Relaxed structures from a DFT study of these cases:
- the sublimation In2(mmp)2(Me)4(s) → In2(mmp)2(Me)4(g); molecular crystal, 2 formula units per primitive cell
- the sublimation 1/2 In2(mmp)2(Me)4(s) → InC7H17O2(g); molecular crystal, 2 formula units per primitive cell
- solid In2(mmp)2(Me)4; molecular crystal, 2 formula units per primitive cell
- gaseous In2(mmp)2(Me)4; 2 formula units per primitive cell
- gaseous InC7H17O2, the monomer of In2(mmp)2(Me)4; 2 formula units per primitive cell

They can include metastable forms, forms that only their symmetry keeps from distorting, and reference structures, such as a clean host or a free molecule. Many lattices were held, and may come from another functional.

The crystal (InC7H17O2), relaxed in rev-vdW-DF2 with the lattice free:
{"group": "P2_1/c", "cell": {"a": 8.189, "b": 15.066, "c": 9.399, "beta": 121.03}, "sites": [["C", "4e", 0.1074, 0.5341, 0.2159], ["C", "4e", 0.1255, 0.2302, 0.0896], ["C", "4e", 0.1302, 0.7078, 0.8898], ["C", "4e", 0.2382, 0.1437, 0.1227], ["C", "4e", 0.3527, 0.124, 0.3099], ["C", "4e", 0.372, 0.1536, 0.0551], ["C", "4e", 0.3915, 0.6114, 0.6958], ["H", "4e", 0.0408, 0.0121, 0.3654], ["H", "4e", 0.0475, 0.6498, 0.8154], ["H", "4e", 0.0489, 0.246, 0.9552], ["H", "4e", 0.1296, 0.5947, 0.1631], ["H", "4e", 0.2027, 0.0181, 0.718], ["H", "4e", 0.2069, 0.6899, 0.0229], ["H", "4e", 0.2213, 0.2136, 0.6587], ["H", "4e", 0.2337, 0.7267, 0.8539], ["H", "4e", 0.2574, 0.1161, 0.3591], ["H", "4e", 0.2896, 0.1645, 0.9199], ["H", "4e", 0.3609, 0.5986, 0.795], ["H", "4e", 0.4073, 0.6833, 0.6861], ["H", "4e", 0.4357, 0.0625, 0.3338], ["H", "4e", 0.4523, 0.1787, 0.3783], ["H", "4e", 0.4586, 0.093, 0.0811], ["H", "4e", 0.4702, 0.2101, 0.1135], ["H", "4e", 0.4729, 0.079, 0.7709], ["In", "4e", 0.1591, 0.5597, 0.4626], ["O", "4e", 0.0092, 0.7173, 0.3578], ["O", "4e", 0.1045, 0.0743, 0.0344]]}

A free molecule (14 C, 34 H, 2 In and 4 O atoms), relaxed in rev-vdW-DF2:
54
pbc="F F F"
H 3.773 -1.97 2.796
H 2.776 -2.891 3.975
H 2.745 -1.091 3.982
H -3.773 1.97 -2.796
H -2.776 2.891 -3.975
H -2.745 1.091 -3.982
H -1.189 -3.23 0.16
H -0.668 -4.153 1.598
H 0.546 -3.364 0.553
H -2.162 -2.682 3.134
H -2.724 -1.864 1.658
H -2.039 -0.899 2.997
H 1.189 3.23 -0.16
H 0.668 4.153 -1.598
H -0.546 3.364 -0.553
H 2.162 2.682 -3.134
H 2.724 1.864 -1.658
H 2.039 0.899 -2.997
H 0.34 -2.878 3.594
H 0.357 -1.073 3.563
H -0.34 2.878 -3.594
H -0.357 1.073 -3.563
H 2.949 -2.595 -0.417
H 1.712 -2.118 -1.622
H 3.312 -1.32 -1.618
H 1.511 1.742 2.195
H 2.922 2.091 1.155
H 3.068 0.904 2.476
H -2.949 2.595 0.417
H -1.712 2.118 1.622
H -3.312 1.32 1.618
H -1.511 -1.742 -2.195
H -2.922 -2.091 -1.155
H -3.068 -0.904 -2.476
O 1.78 -2.011 2.365
O -1.78 2.011 -2.365
O -0.304 -0.831 1.006
O 0.304 0.831 -1.006
C 2.82 -1.988 3.339
C -2.82 1.988 -3.339
C -0.46 -3.262 0.983
C -1.953 -1.848 2.445
C 0.46 3.262 -0.983
C 1.953 1.848 -2.445
C 0.472 -1.988 2.947
C -0.472 1.988 -2.947
C -0.562 -1.975 1.815
C 0.562 1.975 -1.815
C 2.527 -1.752 -0.982
C 2.392 1.301 1.706
C -2.527 1.752 0.982
C -2.392 -1.301 -1.706
In 1.708 -0.265 0.364
In -1.708 0.265 -0.364

A free molecule (14 C, 34 H, 2 In and 4 O atoms), relaxed in rev-vdW-DF2:
54
pbc="F F F"
H 2.254 -3.889 2.007
H 1.765 -3.832 3.74
H 2.991 -2.677 3.112
H -2.852 2.169 -3.6
H -1.567 3.11 -4.434
H -1.544 1.309 -4.487
H -3.171 -1.582 1.028
H -2.909 -2.979 2.099
H -2.257 -2.996 0.43
H -1.886 -1.342 3.824
H -2.095 0.018 2.684
H -0.481 -0.345 3.354
H 1.222 3.157 0.368
H 1.101 4.195 -1.081
H -0.348 3.357 -0.458
H 2.953 2.818 -2.253
H 3.094 1.861 -0.76
H 2.797 1.035 -2.316
H -0.028 -3.518 1.33
H -0.578 -3.424 3.046
H 0.671 3.088 -3.369
H 0.642 1.287 -3.476
H 3.428 -2.34 0.1
H 1.884 -2.629 -0.762
H 3.02 -1.388 -1.355
H 1.048 1.647 2.486
H 2.784 1.715 2.061
H 2.203 0.516 3.253
H -3.039 2.521 -0.333
H -2.08 2.101 1.118
H -3.591 1.215 0.756
H -0.816 -1.25 -2.968
H -2.051 -2.134 -2.03
H -2.551 -0.847 -3.165
O 1.073 -2.251 2.564
O -1.051 2.17 -2.642
O -0.547 -0.99 0.726
O 0.586 0.849 -0.862
C 2.07 -3.223 2.87
C -1.786 2.189 -3.863
C -2.447 -2.363 1.31
C -1.417 -0.792 2.991
C 0.736 3.266 -0.613
C 2.565 1.933 -1.724
C -0.179 -2.839 2.194
C 0.366 2.158 -2.848
C -1.145 -1.717 1.795
C 1.056 2.041 -1.483
C 2.609 -1.861 -0.454
C 1.953 1.044 2.322
C -2.707 1.695 0.312
C -1.779 -1.154 -2.445
In 1.556 -0.386 0.739
In -1.528 0.283 -0.839

A free molecule (7 C, 17 H, 1 In and 2 O atoms), relaxed in rev-vdW-DF2:
27
pbc="F F F"
H 2.856 -0.577 -1.149
H 2.191 -2.24 -1.012
H 2.643 -1.328 0.474
H 0.42 1.767 -2.623
H -0.939 2.7 -1.935
H 0.699 3.425 -2.01
H 1.841 1.205 2.453
H 1.971 2.943 2.052
H 3.042 1.772 1.244
H -2.925 0.069 -0.904
H -2.301 -1.532 -1.404
H -1.351 -0.058 -1.73
H -2.486 -2.439 0.992
H -3.207 -0.866 1.445
H -1.793 -1.475 2.34
H -0.168 -2.424 -0.25
H 0.392 -1.619 1.27
O 0.915 -0.668 -0.512
O -1.073 0.61 0.93
In 0.538 1.632 0.098
C 2.225 -1.242 -0.545
C 0.136 2.496 -1.85
C 2.03 1.925 1.645
C -2.017 -0.544 -1.003
C -2.261 -1.419 1.345
C -0.03 -1.452 0.26
C -1.344 -0.661 0.378

A free molecule (7 C, 17 H, 1 In and 2 O atoms), relaxed in rev-vdW-DF2:
27
pbc="F F F"
H -1.096 2.885 -0.537
H -0.602 2.383 -2.189
H 0.652 2.762 -0.952
H -2.938 0.229 1.237
H -2.414 -1.204 2.167
H -2.674 0.36 3.002
H 1.494 1.599 3.405
H 0.732 2.858 2.398
H 2.052 1.841 1.726
H -0.82 -2.928 -0.392
H -1.002 -2.153 -1.995
H -1.647 -1.355 -0.535
H 1.534 -2.233 -2.401
H 1.677 -3.097 -0.843
H 2.637 -1.624 -1.122
H 0.253 0.063 -2.427
H 1.558 0.556 -1.276
O -0.395 0.968 -0.671
O 0.811 -1.122 0.687
In -0.249 0.381 1.661
C -0.35 2.327 -1.117
C -2.318 -0.114 2.079
C 1.173 1.851 2.385
C -0.818 -1.965 -0.924
C 1.665 -2.104 -1.314
C 0.548 0.111 -1.362
C 0.538 -1.273 -0.69
